Relaxed structures from a DFT study of HfCl4 adsorbed on Ge(110), with one H on each top Ge atom

They can include metastable forms and reference structures, such as a clean host or a free molecule. Learned potentials proposed many of the starting structures, and made any amorphous part.

A slab (Cl4Ge60H24Hf), relaxed in r2SCAN+rVV10 with the first 24 atoms held:
89
Lattice="11.9997 0 0 0 11.3135 0 0 0 31" pbc="T T F"
H 2 0.518 5
H 6 0.518 5
H 10 0.518 5
H 0 3.724 5
H 4 3.724 5
H 8 3.724 5
H 2 6.175 5
H 6 6.175 5
H 10 6.175 5
H 0 9.381 5
H 4 9.381 5
H 8 9.381 5
Ge 2 1.414 6.253
Ge 6 1.414 6.253
Ge 10 1.414 6.253
Ge 0 2.828 6.253
Ge 4 2.828 6.253
Ge 8 2.828 6.253
Ge 2 7.071 6.253
Ge 6 7.071 6.253
Ge 10 7.071 6.253
Ge 0 8.485 6.253
Ge 4 8.485 6.253
Ge 8 8.485 6.253
Ge 6 -0.001 8.233
Ge 10 -0.001 8.233
Ge 0.001 4.244 8.232
Ge 3.999 4.244 8.232
Ge 8 4.244 8.232
Ge 2 5.657 8.235
Ge 6 5.656 8.233
Ge 10 5.656 8.233
Ge 0 9.9 8.231
Ge 4 9.9 8.231
Ge 8 9.899 8.234
Ge 2 11.312 8.234
Ge 2 1.415 10.227
Ge 6 1.416 10.222
Ge 10.001 1.416 10.223
Ge 0.002 2.832 10.226
Ge 3.998 2.832 10.226
Ge 8 2.83 10.222
Ge 2 7.067 10.232
Ge 5.999 7.068 10.226
Ge 10.001 7.068 10.226
Ge 0.001 8.484 10.221
Ge 3.999 8.484 10.221
Ge 8 8.484 10.227
Ge 6.001 0.004 12.214
Ge 9.999 0.004 12.214
Ge 0.005 4.24 12.224
Ge 3.995 4.24 12.224
Ge 8 4.24 12.217
Ge 2 5.667 12.239
Ge 5.999 5.651 12.219
Ge 10.001 5.651 12.219
Ge 4.005 9.9 12.21
Ge 8 9.901 12.218
Ge 11.995 9.9 12.21
Ge 2 11.307 12.218
Ge 2 1.434 14.19
Ge 6.006 1.423 14.194
Ge 9.995 1.423 14.194
Ge 4.008 2.812 14.203
Ge 8 2.813 14.19
Ge 11.992 2.812 14.203
Ge 2 7.113 14.212
Ge 6.002 7.083 14.187
Ge 9.998 7.083 14.186
Ge 4.014 8.481 14.186
Ge 8 8.469 14.189
Ge 11.986 8.481 14.186
H 2 0.509 15.447
H 6.019 0.514 15.435
H 9.982 0.515 15.436
H -0.001 3.728 15.439
H 4.001 3.727 15.44
H 8 3.71 15.443
H 5.998 6.192 15.443
H 10.002 6.192 15.443
H 4.056 9.401 15.419
H 8 9.362 15.444
H 11.943 9.401 15.418
H 2 6.22 15.467
Cl 1.996 9.445 17.593
Cl 3.943 1.447 17.703
Cl 0.067 1.459 17.707
Hf 2.003 0.335 18.277
Cl 2.005 0.26 20.572

A slab (Cl4Ge60H24Hf), relaxed in r2SCAN+rVV10 with the first 24 atoms held:
89
Lattice="11.9997 0 0 0 11.3135 0 0 0 31" pbc="T T F"
H 2 0.518 5
H 6 0.518 5
H 10 0.518 5
H 0 3.724 5
H 4 3.724 5
H 8 3.724 5
H 2 6.175 5
H 6 6.175 5
H 10 6.175 5
H 0 9.381 5
H 4 9.381 5
H 8 9.381 5
Ge 2 1.414 6.253
Ge 6 1.414 6.253
Ge 10 1.414 6.253
Ge 0 2.828 6.253
Ge 4 2.828 6.253
Ge 8 2.828 6.253
Ge 2 7.071 6.253
Ge 6 7.071 6.253
Ge 10 7.071 6.253
Ge 0 8.485 6.253
Ge 4 8.485 6.253
Ge 8 8.485 6.253
Ge 2 -0.001 8.231
Ge 6 0 8.232
Ge 10 0 8.234
Ge 0 4.243 8.233
Ge 4 4.242 8.235
Ge 8 4.243 8.232
Ge 2.001 5.655 8.232
Ge 6 5.655 8.232
Ge 10 5.655 8.232
Ge 0.001 9.9 8.233
Ge 4 9.9 8.234
Ge 8 9.9 8.232
Ge 2.002 1.415 10.221
Ge 6 1.415 10.222
Ge 10.001 1.415 10.226
Ge 0.002 2.831 10.226
Ge 4.001 2.832 10.232
Ge 8 2.831 10.226
Ge 2.002 7.067 10.225
Ge 5.998 7.067 10.226
Ge 9.999 7.07 10.222
Ge 0.001 8.482 10.223
Ge 4 8.484 10.226
Ge 7.999 8.483 10.222
Ge 1.996 0 12.211
Ge 6.005 -0.001 12.212
Ge 0.001 4.248 12.218
Ge 4.001 4.233 12.239
Ge 8 4.248 12.218
Ge 2.006 5.658 12.222
Ge 5.996 5.659 12.224
Ge 10.001 5.66 12.217
Ge 0 9.896 12.215
Ge 4 9.905 12.219
Ge 8.002 9.896 12.213
Ge 10 11.312 12.218
Ge 1.987 1.42 14.185
Ge 6.014 1.419 14.186
Ge 10 1.431 14.189
Ge 4.001 2.787 14.211
Ge 8.002 2.816 14.187
Ge 11.998 2.817 14.186
Ge 1.993 7.086 14.201
Ge 6.009 7.088 14.202
Ge 10.001 7.086 14.191
Ge 4 8.465 14.19
Ge 8.006 8.476 14.193
Ge 11.996 8.476 14.194
H 1.944 0.5 15.418
H 6.057 0.501 15.421
H 10 0.538 15.444
H 0.003 3.709 15.442
H 7.999 3.708 15.443
H 1.999 6.172 15.438
H 6.003 6.174 15.44
H 10.001 6.189 15.443
H 3.999 9.393 15.445
H 8.02 9.386 15.434
H 11.987 9.383 15.437
H 4.001 3.682 15.465
Cl 3.998 0.45 17.596
Cl 2.082 8.43 17.72
Cl 5.956 8.451 17.705
Hf 4.015 9.561 18.284
Cl 4.041 9.627 20.579

A slab (Cl4Ge60H24Hf), relaxed in r2SCAN+rVV10 with the first 24 atoms held:
89
Lattice="11.9997 0 0 0 11.3135 0 0 0 31" pbc="T T F"
H 2 0.518 5
H 6 0.518 5
H 10 0.518 5
H 0 3.724 5
H 4 3.724 5
H 8 3.724 5
H 2 6.175 5
H 6 6.175 5
H 10 6.175 5
H 0 9.381 5
H 4 9.381 5
H 8 9.381 5
Ge 2 1.414 6.253
Ge 6 1.414 6.253
Ge 10 1.414 6.253
Ge 0 2.828 6.253
Ge 4 2.828 6.253
Ge 8 2.828 6.253
Ge 2 7.071 6.253
Ge 6 7.071 6.253
Ge 10 7.071 6.253
Ge 0 8.485 6.253
Ge 4 8.485 6.253
Ge 8 8.485 6.253
Ge 0 4.243 8.233
Ge 4 4.244 8.234
Ge 7.999 4.243 8.233
Ge 2 5.656 8.231
Ge 6 5.656 8.231
Ge 10 5.657 8.234
Ge 0 9.9 8.233
Ge 4 9.899 8.235
Ge 8 9.9 8.233
Ge 2.001 11.312 8.233
Ge 5.999 11.312 8.233
Ge 10 11.311 8.232
Ge 2.002 1.411 10.226
Ge 5.998 1.411 10.226
Ge 10 1.413 10.222
Ge 0 2.826 10.222
Ge 4 2.828 10.226
Ge 7.999 2.826 10.223
Ge 2.001 7.072 10.221
Ge 5.999 7.072 10.221
Ge 10 7.072 10.227
Ge 0.001 8.488 10.226
Ge 4 8.489 10.232
Ge 7.999 8.488 10.226
Ge 2.005 0.003 12.224
Ge 5.995 0.003 12.224
Ge 10 0.003 12.217
Ge -0.001 4.239 12.214
Ge 4 4.249 12.218
Ge 8.001 4.239 12.214
Ge 1.995 5.656 12.21
Ge 6.005 5.656 12.21
Ge 10 5.655 12.218
Ge 0.001 9.905 12.219
Ge 4 9.889 12.24
Ge 7.999 9.905 12.218
Ge 1.992 1.431 14.203
Ge 6.007 1.431 14.203
Ge 9.999 1.429 14.19
Ge 4 2.809 14.19
Ge 8.005 2.819 14.194
Ge 11.994 2.82 14.193
Ge 1.986 7.075 14.186
Ge 6.014 7.075 14.186
Ge 10 7.088 14.189
Ge 4 8.443 14.212
Ge 8.002 8.473 14.186
Ge 11.998 8.473 14.186
H 1.998 0.516 15.441
H 6.001 0.515 15.44
H 10 0.532 15.443
H 4 3.734 15.447
H 8.017 3.728 15.436
H 11.981 3.729 15.435
H 1.943 6.155 15.419
H 6.058 6.155 15.418
H 10 6.195 15.444
H 0.002 9.364 15.443
H 7.997 9.364 15.443
H 4 9.336 15.468
Cl 4.004 6.117 17.59
Cl 2.055 2.802 17.705
Cl 5.931 2.788 17.709
Hf 3.996 3.915 18.278
Cl 3.994 3.995 20.573
